Relaxed point defects in CaNb2Ir2 (I4/mmm)

Each is one defect in a periodic cell, named by the atoms that it adds and removes. Nearby atoms may have rearranged, and its site needn't be the most stable one. Unless it was free, the lattice is the bulk crystal's, which may come from another functional.

One Ir vacancy (Ca10Ir19Nb20), relaxed in r2SCAN:
49
Lattice="-8.9186 4.4593 0 -6.689 -6.689 -5.1792 -11.1483 -6.689 5.1792" pbc="T T T"
Ir -8.913 -4.455 -3.891
Ir -13.377 -4.443 -3.893
Nb -11.119 -8.869 -2.601
Nb -17.806 -6.641 -2.595
Nb -13.385 -6.638 -2.6
Nb -11.144 -4.449 -2.629
Nb -8.904 -2.259 -2.595
Nb -11.17 -0.036 -2.617
Nb -8.789 -6.665 -2.498
Nb -6.689 -4.601 -2.494
Nb -15.595 -4.303 -2.489
Nb -13.503 -2.234 -2.492
Ir -15.587 -11.148 -1.327
Ir -20.069 -6.679 -1.33
Ir -11.116 -6.663 -1.3
Ir -15.6 -6.632 -1.286
Ir -6.691 -2.273 -1.285
Ir -11.173 -2.236 -1.297
Ir -11.158 2.21 -1.311
Ca -17.859 -8.959 0.01
Ca -22.338 -8.921 0.011
Ca -13.363 -8.923 -0.017
Ca -17.877 -4.482 0.014
Ca -13.323 -4.486 0.014
Ca -8.964 -4.418 0.015
Ca -13.327 0.046 0.015
Ca -4.406 0.016 0.007
Ca -8.927 0.055 0.02
Ir -15.599 -2.217 1.196
Ir -15.616 -11.168 1.287
Ir -20.064 -6.71 1.283
Ir -15.619 -6.7 1.295
Ir -11.15 -6.688 1.304
Ir -11.131 -2.208 1.299
Ir -6.684 -2.197 1.299
Ir -11.13 2.258 1.303
Nb -15.607 -4.446 2.523
Nb -17.818 -2.225 2.534
Nb -13.381 -2.212 2.536
Nb -15.596 0.011 2.526
Nb -15.634 -8.961 2.566
Nb -17.839 -6.71 2.607
Nb -13.391 -6.7 2.595
Nb -20.076 -4.477 2.582
Nb -11.147 -4.446 2.595
Nb -8.908 -2.199 2.609
Ir -17.824 -4.453 3.85
Ir -13.394 -4.438 3.853
Ca -20.053 -2.23 5.155
